Relaxed structures from a DFT study of a Si vacancy near the interface of Si3N4 on Si(001)

They can include metastable forms and reference structures, such as a clean host or a free molecule. Learned potentials proposed many of the starting structures, and made any amorphous part.

A periodic cell (H18N72Si162, charge -2), relaxed in HSE06:
252
Lattice="11.5491 0 0 0 11.5491 0 0.5542 0.4135 28.1478" pbc="T T T"
N 6.919 3.77 0.005
N 11.461 5.107 0.083
N 10.923 9.024 0.101
H 7.105 6.865 0.196
N 6.737 10.757 0.226
H 0.267 6.02 0.33
N 4.185 0.215 0.541
Si 9.792 0.845 0.485
N 4.09 3.972 0.467
Si 7.402 9.206 0.595
Si 9.958 4.729 0.943
Si 2.544 3.469 1.149
Si 5.701 3.909 1.207
Si 2.591 11.494 1.236
Si 3.062 7.686 1.254
Si 5.669 11.464 1.408
Si 5.487 7.93 1.489
Si 10.227 8.701 1.725
N 8.582 9.325 1.928
Si 9.982 2.471 2.168
Si 2.257 5.661 2.326
Si 6.021 1.978 2.532
Si 5.997 5.879 2.54
Si 9.963 6.398 2.518
Si 2.283 9.545 2.499
Si 2.325 1.785 2.682
Si 5.666 9.72 2.943
Si 0.147 9.605 3.512
Si 7.888 9.669 3.569
Si 0.223 2.056 3.703
Si 8.084 2.141 3.663
Si 0.348 5.916 3.761
Si 7.997 5.972 3.795
Si 4.069 5.764 3.885
Si 4.196 1.933 4.031
Si 3.829 9.701 4.229
Si 8.05 0.109 4.96
Si 0.172 11.582 4.981
Si 0.274 3.966 5.111
Si 8.002 4.006 5.122
Si 0.284 7.829 5.127
Si 7.945 7.87 5.141
Si 4.116 3.906 5.294
Si 4.019 7.671 5.318
Si 4.057 0.101 5.451
Si 6.094 3.979 6.543
Si 9.905 3.99 6.499
Si 6.03 7.81 6.539
Si 9.885 7.806 6.488
Si 6.141 11.637 6.516
Si 9.874 11.632 6.468
Si 2.022 0.109 6.579
Si 2.137 3.95 6.564
Si 2.098 7.785 6.623
Si 9.87 2.049 7.838
Si 2.084 2.045 7.931
Si 6.058 2.041 7.884
Si 2.103 5.865 7.949
Si 6.035 5.897 7.915
Si 9.861 5.904 7.891
Si 2.122 9.727 7.941
Si 6.038 9.723 7.909
Si 9.861 9.717 7.883
Si 4.074 2.064 9.22
Si 7.967 2.081 9.258
Si 11.729 2.082 9.301
Si 0.2 5.893 9.313
Si 4.068 5.91 9.256
Si 7.939 5.905 9.286
Si 0.208 9.71 9.309
Si 4.08 9.736 9.26
Si 7.94 9.699 9.29
Si 4.044 4 10.626
Si 4.063 11.683 10.573
Si 7.931 11.683 10.573
Si 11.749 11.678 10.608
Si 7.918 4.005 10.67
Si 11.745 4.006 10.7
Si 4.055 7.808 10.665
Si 7.907 7.785 10.709
Si 11.758 7.788 10.718
Si 5.99 0.181 11.905
Si 2.14 11.718 11.938
Si 2.148 4.042 12.05
Si 5.951 4.037 12.005
Si 9.827 11.639 11.953
Si 9.827 4.032 12.06
Si 2.151 7.807 12.09
Si 5.95 7.795 12.074
Si 9.825 7.761 12.085
Si 9.825 2.032 13.255
Si 2.165 2.077 13.333
Si 5.903 2.091 13.296
Si 9.809 9.73 13.349
Si 2.096 9.824 13.32
Si 5.996 9.832 13.269
Si 5.902 5.875 13.527
Si 2.154 5.903 13.566
Si 9.819 5.89 13.565
Si 7.87 2.006 14.523
Si 11.744 2.013 14.588
Si 4.064 9.996 14.574
Si 7.873 9.715 14.684
Si 11.724 9.765 14.709
Si 4.037 2.171 14.781
Si 7.823 5.827 14.906
Si 11.774 5.913 14.972
Si 4.035 5.905 15.094
Si 7.853 11.71 15.921
Si 4.109 8.2 15.988
Si 11.649 11.717 16.018
Si 4.008 0.265 16.126
Si 7.865 3.729 16.076
Si 11.716 3.782 16.098
Si 7.765 7.847 16.16
Si 11.835 7.97 16.248
Si 3.989 3.796 16.558
H 9.601 9.797 17.137
Si 9.686 0.673 17.279
Si 9.792 3.146 17.289
Si 9.735 8.308 17.321
Si 2.341 8.688 17.413
Si 6.027 11.706 17.382
Si 1.985 11.788 17.415
Si 5.891 8.526 17.483
Si 6.159 3.222 17.642
Si 1.798 3.311 17.743
N 6.078 10.137 18.172
N 2.096 10.252 18.284
N 1.621 1.644 18.493
N 6.264 1.56 18.453
N 2.747 7.46 18.584
N 5.624 7.416 18.799
N 9.791 3.995 18.88
N 6.632 4.344 18.946
H 6.349 6.71 18.882
H 11.575 7.217 18.907
H 6.806 10.101 18.893
N 1.321 4.527 18.956
N 11.123 9.888 19.445
Si 9.924 11.153 19.398
N 3.994 5.134 19.458
Si 4.143 6.869 19.462
Si 1.336 7.36 19.573
Si 9.81 8.72 19.636
Si 8.209 4.077 19.679
Si 11.313 4.25 19.774
Si 1.229 10.157 19.818
Si 0.773 1.373 20.057
N 8.751 10.086 20.139
N 10.663 0.879 20.205
Si 6.383 1.712 20.211
Si 5.349 4.325 20.19
Si 2.446 4.913 20.28
H 10.042 1.653 20.404
N 7.8 2.633 20.615
N 1.608 8.746 20.593
N 5.073 2.729 20.694
N 0.49 2.93 20.671
N 1.701 6.341 20.844
N 1.568 11.545 20.831
H 3.929 10.272 20.898
N 9.282 7.776 21.006
H 6.142 8.733 20.998
N 8.382 5.052 21.1
N 4.092 7.19 21.239
N 10.924 5.064 21.287
N 5.948 0.59 21.485
H 6.508 5.793 21.637
Si 2.509 7.729 21.607
Si 8.343 9.241 21.63
N 5.751 5.125 21.665
Si 9.575 6.172 21.712
N 6.61 9.267 21.726
N 3.064 4.383 21.823
N 3.95 10.421 21.905
Si 8.301 3.58 21.996
Si 11.228 3.484 22.057
Si 4.851 1.816 22.152
Si 4.254 5.709 22.224
Si 5.667 10.608 22.287
Si 2.614 11.486 22.274
N 3.138 1.59 22.375
N 9.774 2.745 22.377
H 11.526 8.867 22.712
Si 2.475 3.121 22.85
H 10.979 11.577 22.883
N 0.797 3.055 23.235
N 11.228 8.015 23.172
N 2.311 8.101 23.192
N 8.929 9.564 23.264
N 9.261 6.443 23.436
N 8.001 3.798 23.7
N 5.408 2.067 23.805
N 8.194 0.962 23.882
Si 9.101 2.412 23.914
N 4.184 5.936 23.923
N 2.027 10.862 23.851
N 10.834 11.54 23.888
Si 1.022 7.459 24.049
Si 9.735 8.12 23.953
N 5.988 10.876 23.973
N 1.318 5.816 24.151
H 4.344 7.964 24.242
Si 9.168 11.081 24.238
Si 6.546 0.903 24.441
N 3.034 3.534 24.397
Si 2.589 9.277 24.393
Si 8.377 5.32 24.455
H 0.58 5.278 24.594
N 4.226 8.865 24.691
Si 2.801 5.217 24.765
N 7 6.219 24.812
Si 11.981 2.767 24.868
Si 0.735 11.544 24.85
Si 5.468 5.596 25.006
N 10.268 2.586 25.081
Si 4.424 2.788 25.075
Si 5.562 9.754 25.24
N 1.286 8.486 25.433
N 1.248 1.494 25.581
N 9.956 8.475 25.695
N 5.206 4.115 25.798
N 6.921 8.799 25.843
N 11.962 4.098 25.937
N 8.726 10.868 25.894
N 9.14 4.975 25.985
N 6.528 1.046 26.184
N 11.816 10.75 26.247
N 3.884 1.707 26.301
Si 10.303 3.796 26.258
Si 6.74 7.166 26.269
Si 11.509 9.088 26.402
N 2.83 5.364 26.499
N 5.211 6.513 26.535
Si 8.525 9.254 26.462
N 4.778 10.566 26.505
Si 7.974 0.466 27.002
Si 5.013 0.614 26.971
Si 2.289 1.732 26.97
Si 4.462 5.078 27.071
H 4.197 9.964 27.069
Si 1.446 4.601 27.178
N 7.935 6.869 27.456
Si 8.64 5.326 27.626
N 9.022 1.547 27.699
H 10.292 3.49 27.691
N 2.099 3.212 27.948
Si 11.951 11.168 27.906
H 7.788 3.221 27.986
H 3.137 8.251 27.997
N 2.01 11.923 28.049

A periodic cell (H36N144Si325), relaxed in HSE06:
505
Lattice="11.5491 11.5491 0 -11.5491 11.5491 0 0.5542 0.4135 28.1478" pbc="T T T"
Si -4.983 8.958 0.024
N 6.86 15.121 0.014
N -4.63 15.275 0.035
N -0.135 5.053 0.086
N -4.99 10.645 0.12
N -0.085 16.613 0.115
N -0.624 20.567 0.13
N 6.72 10.748 0.232
H -4.458 18.355 0.232
H 0.145 6.005 0.285
H 0.225 17.554 0.309
N 4.171 11.746 0.535
Si 9.778 12.365 0.506
N -7.476 15.517 0.475
N 4.052 15.495 0.47
Si 7.382 9.198 0.602
N -7.387 11.783 0.586
Si -1.829 12.036 0.783
Si -1.623 4.622 0.951
Si -1.823 8.5 0.952
Si -1.583 16.212 0.972
Si 2.52 3.486 1.15
Si 2.57 11.495 1.214
Si 2.507 14.994 1.15
Si -5.865 15.435 1.218
Si 5.651 15.371 1.21
Si 2.998 7.722 1.265
Si -8.981 11.518 1.27
Si 2.882 19.226 1.339
Si -5.887 11.428 1.411
Si 5.642 11.442 1.411
Si 5.442 7.925 1.495
Si -6.288 7.826 1.555
Si -1.345 20.237 1.748
N 8.566 9.348 1.948
Si -1.601 2.459 2.222
Si -1.567 13.958 2.205
Si 2.202 5.693 2.313
Si -1.741 6.424 2.375
Si 2.187 17.17 2.372
Si -5.614 5.807 2.514
Si 2.196 9.59 2.524
Si -1.891 10.226 2.476
Si -5.52 13.5 2.539
Si -5.599 17.42 2.545
Si -1.615 17.921 2.538
Si -9.289 9.586 2.571
Si 5.973 13.488 2.571
Si 2.294 13.324 2.695
Si -9.247 13.365 2.702
Si -5.788 9.681 2.924
Si 5.623 9.711 2.953
Si 7.844 9.671 3.586
Si 0.129 21.176 3.576
Si 0.212 2.109 3.744
Si 0.24 6.048 3.67
Si 0.132 9.842 3.734
Si -3.486 13.693 3.715
Si 8.03 13.702 3.692
Si -3.628 6.036 3.771
Si 0.224 13.657 3.772
Si -3.598 17.539 3.806
Si 0.302 17.475 3.806
Si 4.016 5.78 3.882
Si -3.685 9.834 3.949
Si 4.025 17.3 3.898
Si -7.36 13.48 4.039
Si 4.153 13.477 4.065
Si -7.646 9.711 4.227
Si 3.777 9.727 4.241
Si -11.419 11.629 5.019
Si 8.013 11.671 4.987
Si -3.583 4.058 5.108
Si 0.211 4.079 5.074
Si 0.201 7.901 5.131
Si -3.582 15.579 5.138
Si -3.661 7.87 5.239
Si 7.91 7.883 5.159
Si 0.198 11.73 5.171
Si -3.629 11.801 5.218
Si 0.244 15.555 5.17
Si 0.251 19.395 5.157
Si 3.977 7.691 5.316
Si -7.465 15.472 5.287
Si 4.079 15.46 5.316
Si 3.999 19.226 5.324
Si -7.51 11.662 5.47
Si 4.024 11.658 5.489
Si -1.683 4.034 6.496
Si 2.087 4.005 6.534
Si -1.705 7.836 6.546
Si 5.986 7.836 6.548
Si 6.108 11.644 6.542
Si 9.833 11.659 6.497
Si -1.687 15.564 6.535
Si -1.701 19.384 6.512
Si -5.578 7.814 6.603
Si 2.048 7.822 6.611
Si -9.555 11.687 6.578
Si -1.709 11.7 6.588
Si 2.115 15.534 6.604
Si 6.061 15.55 6.552
Si -5.501 15.556 6.56
Si 2.081 19.365 6.63
Si -5.512 11.716 6.678
Si 2.036 11.733 6.689
Si -1.711 2.09 7.846
Si 2.035 2.093 7.914
Si -1.711 5.922 7.925
Si 2.072 5.902 7.946
Si -1.718 9.745 7.946
Si 6.012 9.735 7.933
Si 6.043 13.612 7.896
Si -1.711 13.66 7.926
Si -5.545 17.476 7.926
Si -1.715 17.48 7.918
Si -1.715 21.288 7.911
Si -5.55 5.902 7.956
Si -5.553 9.737 7.97
Si 2.091 9.746 7.968
Si -9.457 9.755 7.951
Si -5.555 13.671 7.977
Si 2.075 13.661 8.011
Si 2.085 17.451 7.972
Si 0.15 2.109 9.302
Si -3.634 5.923 9.306
Si 0.183 5.909 9.328
Si 4.037 5.941 9.256
Si -3.641 9.72 9.336
Si 0.19 9.727 9.348
Si 7.915 9.717 9.31
Si -7.512 9.761 9.293
Si 4.055 9.756 9.278
Si 4.075 13.646 9.259
Si -7.545 13.663 9.256
Si -3.623 13.673 9.316
Si 7.945 13.656 9.269
Si -3.639 17.48 9.297
Si 0.179 17.467 9.329
Si 4.041 17.478 9.286
Si 0.187 21.278 9.326
Si 0.161 13.675 9.359
Si 4.006 4.043 10.643
Si -7.52 11.715 10.588
Si -3.645 11.71 10.607
Si 0.183 11.701 10.632
Si 4.048 11.703 10.588
Si 7.916 11.707 10.582
Si 11.731 11.702 10.609
Si -3.647 4.026 10.686
Si 0.177 4.023 10.711
Si -3.66 7.798 10.734
Si 0.194 7.797 10.739
Si 4.037 7.828 10.676
Si -3.655 15.597 10.704
Si 0.18 15.595 10.736
Si 4.037 15.576 10.655
Si -3.658 19.353 10.723
Si 0.192 19.355 10.734
Si 4.03 19.378 10.688
Si -9.435 11.734 11.949
Si 2.127 11.736 11.949
Si -5.591 11.754 11.921
Si 5.977 11.75 11.913
Si -1.739 11.656 11.971
Si 9.815 11.654 11.955
Si -5.631 15.612 12.022
Si 5.94 15.609 12.029
Si -1.737 4.044 12.071
Si 2.121 4.057 12.07
Si -5.618 7.815 12.092
Si -1.738 7.77 12.103
Si 2.139 7.816 12.105
Si 5.935 7.814 12.085
Si -1.741 15.61 12.085
Si 2.137 15.606 12.074
Si -1.739 19.324 12.098
Si 2.132 19.367 12.111
Si 2.154 2.088 13.342
Si 2.088 9.84 13.322
Si -5.569 9.853 13.28
Si 5.994 9.852 13.272
Si -1.733 13.599 13.264
Si 2.158 13.638 13.344
Si 9.818 13.589 13.259
Si -5.66 13.662 13.308
Si 5.898 13.657 13.306
Si 2.081 21.389 13.329
Si -1.749 9.742 13.358
Si 9.806 9.747 13.351
Si 5.889 5.896 13.544
Si 5.893 17.445 13.549
Si -1.739 5.897 13.578
Si 2.147 5.912 13.581
Si -1.74 17.458 13.587
Si 2.151 17.463 13.586
Si -3.688 13.566 14.523
Si 7.866 13.56 14.525
Si 0.188 2.011 14.588
Si -7.5 10.004 14.579
Si 4.059 10.011 14.563
Si 0.189 13.572 14.589
Si -3.685 9.726 14.685
Si 7.874 9.729 14.68
Si 0.169 9.771 14.707
Si 0.164 21.317 14.716
Si -7.52 13.727 14.786
Si 4.035 13.734 14.784
Si -3.729 5.836 14.914
Si -3.733 17.387 14.915
Si 0.22 5.91 14.973
Si 0.22 17.467 14.979
Si 4.03 5.911 15.099
Si 4.03 17.466 15.105
Si -3.701 11.719 15.918
Si 7.854 11.716 15.922
Si -7.444 8.209 15.992
Si 4.117 8.21 15.965
Si 0.097 11.723 16.01
Si 11.648 11.718 16.022
Si 0.171 3.777 16.094
Si -7.541 11.817 16.13
Si 4.015 11.823 16.119
Si -3.684 15.282 16.078
Si 0.172 15.338 16.099
Si 7.865 15.282 16.074
Si -3.785 7.853 16.157
Si 7.776 7.86 16.15
Si 0.289 7.969 16.236
Si 0.285 19.521 16.252
Si -7.554 15.343 16.569
Si 3.993 15.356 16.565
H -1.928 9.801 17.104
H 9.618 9.8 17.125
Si -1.754 3.146 17.282
Si -1.807 8.312 17.299
Si -1.862 12.229 17.27
Si 9.688 12.222 17.283
Si -1.752 14.701 17.286
Si -1.809 19.861 17.323
Si 2.353 8.679 17.387
Si -5.521 11.701 17.385
Si 6.029 11.706 17.382
Si -9.562 11.78 17.415
Si 1.99 11.792 17.392
Si 2.339 20.23 17.419
Si -5.655 8.524 17.481
Si 5.902 8.527 17.458
Si -5.381 14.758 17.65
Si 6.162 14.775 17.643
Si 1.807 3.299 17.735
Si 1.808 14.87 17.741
N -5.461 10.132 18.166
N 6.082 10.133 18.162
N 2.106 10.247 18.243
N -9.446 10.246 18.283
N 6.271 13.113 18.446
N 1.627 1.635 18.488
N 2.77 7.428 18.533
N -5.273 13.096 18.459
N 1.625 13.198 18.471
N 2.748 19.007 18.588
N 5.642 7.377 18.734
H 6.386 6.696 18.836
N -5.919 7.409 18.791
N -1.746 3.994 18.869
N 1.333 4.514 18.939
H -5.205 6.69 18.853
H 0.036 7.185 18.867
H -4.726 10.098 18.88
H 6.81 10.095 18.883
N -1.746 15.539 18.878
N -4.902 15.874 18.948
N 6.642 15.898 18.938
H 0.03 18.771 18.919
N 1.333 16.082 18.955
N 4.013 5.09 19.43
Si 4.171 6.825 19.404
N -0.417 9.891 19.425
Si 9.935 11.148 19.404
Si -1.616 11.156 19.385
N -0.413 21.432 19.443
Si 1.354 7.329 19.52
N 4.005 16.685 19.458
Si 4.15 18.419 19.46
Si -1.725 8.72 19.608
Si 1.342 18.909 19.586
Si -1.725 20.264 19.641
Si -3.328 4.076 19.666
Si -3.326 15.613 19.68
Si -0.222 4.242 19.759
Si 1.245 10.151 19.776
Si -0.223 15.797 19.771
Si 1.241 21.701 19.822
Si 0.784 12.921 20.038
Si 0.786 1.365 20.058
N -2.793 10.081 20.112
N 8.765 10.079 20.144
N -0.875 12.425 20.2
N 10.676 12.419 20.214
Si -5.142 13.238 20.222
Si 6.401 13.266 20.206
Si -6.185 15.843 20.189
Si 5.364 15.88 20.188
Si 2.466 4.89 20.259
Si 2.458 16.464 20.283
H -1.495 13.199 20.405
H 10.055 13.196 20.407
N 1.63 8.728 20.525
N -3.732 14.168 20.62
N 7.815 14.188 20.609
N 1.621 20.295 20.605
N 0.501 2.924 20.661
N -6.456 14.248 20.705
N 5.094 14.285 20.691
N 0.507 14.474 20.665
N 1.736 6.33 20.802
H 3.992 10.286 20.845
N -9.962 11.538 20.837
N 1.592 11.54 20.788
H -7.603 10.212 20.947
N 1.713 17.889 20.854
N -2.252 7.771 20.98
H -5.411 8.699 21.021
H 6.147 8.703 21.026
N -2.249 19.318 21.012
N -3.157 5.058 21.08
N -3.155 16.592 21.099
N 4.146 7.16 21.177
N 4.107 18.744 21.24
N -0.605 5.061 21.269
N -0.611 16.61 21.283
Si 2.571 7.722 21.514
N -5.573 12.111 21.512
N 5.978 12.147 21.485
H -5.034 5.815 21.616
Si -3.197 9.23 21.592
Si 8.357 9.231 21.632
H -5.029 17.319 21.615
Si 2.522 19.275 21.615
Si -1.955 6.16 21.678
N -4.924 9.242 21.731
N 6.628 9.259 21.728
N -5.779 16.644 21.661
N 5.771 16.682 21.664
Si -1.962 17.71 21.711
N 3.082 4.368 21.807
N 3.082 15.939 21.827
N -7.58 10.4 21.948
N 3.986 10.424 21.855
Si -0.309 3.482 22.045
Si -3.238 15.124 21.996
Si 8.302 15.147 21.989
Si 4.874 13.371 22.146
Si -0.305 15.032 22.051
Si 4.275 5.695 22.206
Si 2.65 11.49 22.213
Si -6.678 13.338 22.162
Si 4.272 17.263 22.224
Si -5.859 10.578 22.307
Si 5.695 10.609 22.273
Si -8.921 11.475 22.282
N -1.773 2.769 22.379
N -8.39 13.123 22.382
N 3.16 13.144 22.355
N -1.76 14.296 22.376
H 0.043 8.734 22.455
H -0.013 20.412 22.718
Si 2.495 3.109 22.836
H -0.542 11.599 22.802
Si 2.493 14.669 22.844
H 10.997 11.567 22.891
N -0.249 7.958 23.037
N 2.394 8.092 23.092
N 0.814 3.035 23.218
N -2.58 9.552 23.222
N 0.811 14.614 23.235
N -0.305 19.562 23.185
N 2.336 19.642 23.209
N 8.943 9.557 23.27
N -2.279 6.437 23.407
N -2.273 17.977 23.442
N -3.541 15.33 23.703
N 8.002 15.378 23.7
Si -1.734 8.097 23.816
N 2.079 10.857 23.78
N -0.672 11.554 23.81
N -6.129 13.569 23.825
N 5.432 13.623 23.801
N 4.208 5.917 23.91
Si 1.105 7.438 23.924
N -9.501 10.854 23.873
N 10.85 11.525 23.896
N -3.338 12.49 23.864
N 8.214 12.519 23.894
Si -2.436 13.949 23.903
Si 9.104 13.979 23.912
N 4.204 17.508 23.929
N -5.507 10.814 24.018
N 6.02 10.877 23.962
Si -1.805 19.655 23.953
N 1.368 5.798 24.089
Si 1.036 18.997 24.054
H 4.415 7.948 24.195
Si -2.326 11.085 24.177
Si 9.179 11.077 24.235
N 1.328 17.356 24.161
Si 2.664 9.27 24.287
H 4.363 19.494 24.294
N 3.05 3.513 24.391
Si 6.562 12.454 24.432
N 3.064 15.089 24.385
Si 2.599 20.814 24.409
Si -3.169 5.349 24.464
H 0.601 5.283 24.502
Si -4.972 12.426 24.451
Si -3.158 16.852 24.461
N 4.288 8.856 24.627
H 0.588 16.817 24.599
Si 0.453 2.758 24.848
Si 2.824 5.199 24.752
N -7.307 8.84 24.759
Si 0.794 11.556 24.759
Si 2.817 16.761 24.759
N -4.53 17.754 24.831
N -4.521 6.308 24.888
Si 0.427 14.307 24.859
Si 0.746 23.084 24.857
Si 5.484 5.587 25.006
Si 5.481 17.197 25.023
N -1.263 2.578 25.07
N -1.282 14.086 25.087
Si -7.111 14.322 25.078
Si 4.455 14.353 25.065
Si 5.596 9.747 25.221
N 1.399 8.453 25.303
Si -6.014 9.774 25.306
N 1.298 20.023 25.447
N -1.455 8.414 25.538
N 1.284 13.042 25.537
N 1.251 1.487 25.598
N -1.584 20.005 25.708
N -6.338 15.655 25.802
N 5.23 15.693 25.79
N 0.435 4.113 25.894
N 6.94 8.782 25.859
N -2.746 10.847 25.853
N 8.739 10.853 25.898
N 0.39 15.625 25.949
N -2.427 4.941 26.002
N -2.411 16.485 25.998
N 0.336 10.729 26.131
Si -1.212 3.809 26.218
Si 0.114 9.054 26.241
N -4.98 12.562 26.194
N 6.539 12.585 26.183
Si 6.755 7.146 26.287
N -4.572 8.849 26.284
Si -2.729 9.237 26.343
N -7.646 13.255 26.328
N 3.911 13.275 26.297
Si -1.261 15.29 26.273
N 0.272 22.284 26.256
Si -4.788 7.086 26.442
Si -0.038 20.619 26.398
N 2.83 5.352 26.494
N 5.218 6.505 26.54
Si 8.537 9.238 26.467
N 4.787 10.557 26.478
N 2.822 16.888 26.499
N -6.79 10.576 26.562
N 5.192 18.069 26.575
Si 2.306 13.268 26.937
H -7.506 10.037 27.027
H 4.187 9.956 27.022
Si -3.548 11.95 27.032
Si 7.962 11.976 26.992
Si -6.509 12.183 27.016
Si 5.013 12.152 26.958
Si -9.25 13.279 26.976
Si 4.463 5.074 27.07
Si 4.446 16.609 27.074
Si 1.441 4.596 27.164
Si 1.436 16.123 27.177
N -3.61 18.376 27.491
H -1.208 3.41 27.631
Si -2.908 16.825 27.637
Si -2.971 5.122 27.667
N -3.765 6.615 27.694
N 9.024 13.028 27.741
H -1.352 14.868 27.674
Si 0.449 11.088 27.807
N -2.516 12.893 27.897
N 2.078 14.73 27.95
Si 0.426 22.677 27.904
N 2.073 3.205 27.956
H -3.156 7.349 28.043
H 3.093 8.308 28.006
N 0.058 9.267 28.009
N 2.036 11.888 27.993
H 7.727 14.568 28.049
N -2.7 9.012 28.052
N -9.549 11.922 28.068
H -3.759 14.723 28.056
H 3.029 19.809 28.062
